Relaxed structures from a DFT study of rock-salt MgO with 2 Be for Mg in 16 formula units; one quasi-random cell, (111) film at +2% biaxial strain

They can include metastable forms, forms that only their symmetry keeps from distorting, and reference structures, such as a clean host or a free molecule. Many lattices were held, and may come from another functional. Learned potentials proposed many of the starting structures, and made any amorphous part.

A crystal, started in the rock salt structure (2 Be, 14 Mg and 16 O atoms), loosely relaxed in PBEsol while clamped as a (111) film:
32
Lattice="4.1897 4.0673 4.1985 4.2469 4.228 -4.304 -4.2569 4.3511 -4.2751" pbc="T T T"
Mg -0.09 6.514 -6.472
O 2.105 6.571 -6.423
Be 2.48 8.101 -6.063
O 2.089 8.445 -4.52
Mg 4.266 4.297 -4.264
O -2.109 4.46 -4.337
Mg 2.08 6.332 -4.281
O 4.128 6.346 -4.33
O -0.209 6.353 -4.254
Be -1.789 5.939 -3.823
Mg 4.231 6.266 -2.264
O 4.195 8.446 -2.253
O 4.108 4.21 -2.188
O 2.027 6.383 -2.223
Mg 2.07 8.51 -2.236
Mg 0.094 2.112 -2.11
O -0.181 4.216 -2.124
Mg 2.084 4.195 -2.141
Mg -0.03 6.402 -2.137
Mg 6.318 6.23 -0.184
Mg 4.196 8.322 -0.151
O 6.252 8.355 -0.166
Mg 4.119 4.176 -0.12
O 2.06 4.356 -0.061
O 4.192 6.289 -0.135
O -0.058 6.377 -0.092
Mg 2.068 6.387 -0.072
Mg 0.053 4.188 -0.001
O 2.122 2.073 1.944
O 6.292 6.198 1.855
O 4.201 4.143 2.027
Mg 2.083 4.168 1.995

A crystal, started in the rock salt structure (2 Be, 14 Mg and 16 O atoms), relaxed in PBEsol while clamped as a (111) film:
32
Lattice="4.1992 4.13 4.13 4.2501 4.2489 -4.3268 -4.2601 4.3302 -4.2522" pbc="T T T"
O 2.016 6.621 -6.41
O 0.098 8.538 -6.422
Be 1.677 8.172 -6.069
O 2.004 8.496 -4.519
O 4.149 6.399 -4.358
Mg 0.042 4.269 -4.262
O -2.107 4.461 -4.303
O -0.212 6.375 -4.251
Mg 2.122 6.375 -4.302
Be -1.778 5.94 -3.805
Mg 4.251 6.388 -2.3
O 4.214 8.496 -2.311
Mg 2.077 8.566 -2.268
Mg 4.085 10.546 -2.328
Mg 2.129 4.229 -2.15
O 0.1 4.284 -2.181
Mg 0.013 6.369 -2.154
O 2.104 6.44 -2.246
Mg 0.087 2.226 -2.104
Mg 6.342 6.308 -0.242
O 4.21 6.361 -0.173
O 6.335 8.446 -0.235
Mg 0.042 4.227 -0.121
O 2.104 4.419 -0.075
O -0.049 6.416 -0.121
Mg 2.085 6.454 -0.095
Mg 0.036 0.089 -0.02
Mg 4.107 4.238 -0.044
O 6.344 6.285 1.794
O 2.13 2.11 1.931
Mg 2.085 4.216 1.966
O 4.216 4.229 2.004

A crystal, started in the rock salt structure (2 Be, 14 Mg and 16 O atoms), relaxed in r2SCAN+rVV10 while clamped as a (111) film:
32
Lattice="4.1779 4.1093 4.109 4.23 4.2287 -4.3055 -4.2389 4.3084 -4.2315" pbc="T T T"
O 2.007 6.584 -6.378
O 0.095 8.495 -6.39
Be 1.662 8.12 -6.029
O 1.994 8.453 -4.494
O -2.094 4.439 -4.285
Mg 2.11 6.342 -4.278
O 4.125 6.369 -4.338
Mg 0.044 4.248 -4.244
O -0.201 6.344 -4.231
Be -1.763 5.904 -3.78
Mg 4.23 6.359 -2.29
Mg 2.066 8.524 -2.26
O 4.192 8.454 -2.3
Mg 4.063 10.493 -2.32
O 0.1 4.265 -2.173
O 2.094 6.408 -2.234
Mg 0.087 2.217 -2.095
Mg 2.119 4.209 -2.14
Mg 0.015 6.341 -2.144
O 4.189 6.329 -0.173
Mg 6.312 6.279 -0.243
O 6.304 8.404 -0.233
Mg 0.041 4.207 -0.122
O 2.093 4.397 -0.076
O -0.049 6.384 -0.121
Mg 2.075 6.422 -0.097
Mg 0.036 0.09 -0.021
Mg 4.085 4.219 -0.043
O 6.311 6.254 1.784
O 2.121 2.105 1.921
Mg 2.074 4.198 1.955
O 4.195 4.208 1.993

A crystal, started in the rock salt structure (2 Be, 14 Mg and 16 O atoms), relaxed in LDA while clamped as a (111) film:
32
Lattice="4.1405 4.0812 4.0826 4.1925 4.1968 -4.2745 -4.2032 4.2785 -4.2008" pbc="T T T"
O 1.999 6.535 -6.334
O 0.1 8.438 -6.346
Be 1.677 8.086 -6.009
O 1.984 8.395 -4.46
O 4.098 6.319 -4.303
Mg 0.035 4.219 -4.212
O -2.079 4.405 -4.249
O -0.203 6.304 -4.205
Mg 2.086 6.299 -4.25
Be -1.767 5.885 -3.774
Mg 4.192 6.308 -2.268
O 4.154 8.393 -2.276
Mg 4.033 10.424 -2.294
O 0.083 4.234 -2.155
O 2.073 6.358 -2.215
Mg 2.046 8.461 -2.241
Mg 0.078 2.197 -2.079
Mg 2.098 4.179 -2.125
Mg 0.005 6.295 -2.128
Mg 6.254 6.233 -0.235
O 4.151 6.28 -0.167
O 6.246 8.343 -0.224
Mg 0.033 4.178 -0.115
O 2.073 4.358 -0.073
O -0.05 6.338 -0.113
Mg 2.055 6.374 -0.094
Mg 0.035 0.085 -0.016
Mg 4.057 4.184 -0.046
O 6.253 6.21 1.783
O 2.1 2.084 1.912
Mg 2.055 4.169 1.946
O 4.157 4.173 1.983
